Relaxed crystal structures

Ti4Zn2N (Fd-3m), relaxed in r2SCAN+rVV10:
{"group": "Fd-3m", "origin": 2, "cell": {"a": 11.521}, "sites": [["Ti", "16c", 0, 0, 0], ["Ti", "48f", 0.4443, 0.125, 0.125], ["Zn", "32e", 0.2127, 0.2127, 0.2127], ["N", "16d", 0.5, 0.5, 0.5]]}

Zr4Zn2N (Fd-3m), relaxed in r2SCAN+rVV10:
{"group": "Fd-3m", "origin": 2, "cell": {"a": 12.405}, "sites": [["Zr", "16c", 0, 0, 0], ["Zr", "48f", 0.443, 0.125, 0.125], ["Zn", "32e", 0.213, 0.213, 0.213], ["N", "16d", 0.5, 0.5, 0.5]]}

Zr (P63/mmc), no spin, relaxed in r2SCAN+rVV10:
{"group": "P6_3/mmc", "cell": {"a": 3.234, "c": 5.137}, "sites": [["Zr", "2c", "1/3", "2/3", 0.25]]}

Ti (P63/mmc), no spin, relaxed in r2SCAN+rVV10:
{"group": "P6_3/mmc", "cell": {"a": 2.928, "c": 4.625}, "sites": [["Ti", "2c", "1/3", "2/3", 0.25]]}

Ti4Hg2N (Fd-3m), relaxed in r2SCAN+rVV10:
{"group": "Fd-3m", "origin": 2, "cell": {"a": 12.01}, "sites": [["Ti", "16c", 0, 0, 0], ["Ti", "48f", 0.4475, 0.125, 0.125], ["Hg", "32e", 0.2153, 0.2153, 0.2153], ["N", "16d", 0.5, 0.5, 0.5]]}

Hf4Zn2N (Fd-3m), relaxed in r2SCAN+rVV10:
{"group": "Fd-3m", "origin": 2, "cell": {"a": 12.234}, "sites": [["Hf", "16c", 0, 0, 0], ["Hf", "48f", 0.4425, 0.125, 0.125], ["Zn", "32e", 0.2143, 0.2143, 0.2143], ["N", "16d", 0.5, 0.5, 0.5]]}

Ti4Cd2N (Fd-3m), relaxed in r2SCAN+rVV10:
{"group": "Fd-3m", "origin": 2, "cell": {"a": 11.987}, "sites": [["Ti", "16c", 0, 0, 0], ["Ti", "48f", 0.4482, 0.125, 0.125], ["Cd", "32e", 0.2139, 0.2139, 0.2139], ["N", "16d", 0.5, 0.5, 0.5]]}

Zr4Cd2N (Fd-3m), relaxed in r2SCAN+rVV10:
{"group": "Fd-3m", "origin": 2, "cell": {"a": 12.788}, "sites": [["Zr", "16c", 0, 0, 0], ["Zr", "48f", 0.4456, 0.125, 0.125], ["Cd", "32e", 0.2131, 0.2131, 0.2131], ["N", "16d", 0.5, 0.5, 0.5]]}

Ti4Hg2N (Fd-3m), no spin, relaxed in r2SCAN+rVV10:
{"group": "Fd-3m", "origin": 2, "cell": {"a": 12.006}, "sites": [["Ti", "16c", 0, 0, 0], ["Ti", "48f", 0.4483, 0.125, 0.125], ["Hg", "32e", 0.2151, 0.2151, 0.2151], ["N", "16d", 0.5, 0.5, 0.5]]}

Ti4Hg2N (Fd-3m), relaxed in PBEsol:
{"group": "Fd-3m", "origin": 2, "cell": {"a": 11.953}, "sites": [["Ti", "16c", 0, 0, 0], ["Ti", "48f", 0.4483, 0.125, 0.125], ["Hg", "32e", 0.2151, 0.2151, 0.2151], ["N", "16d", 0.5, 0.5, 0.5]]}

Ti4Cd2N (Fd-3m), relaxed in r2SCAN:
{"group": "Fd-3m", "origin": 2, "cell": {"a": 12.025}, "sites": [["Ti", "16c", 0, 0, 0], ["Ti", "48f", 0.4485, 0.125, 0.125], ["Cd", "32e", 0.2139, 0.2139, 0.2139], ["N", "16d", 0.5, 0.5, 0.5]]}
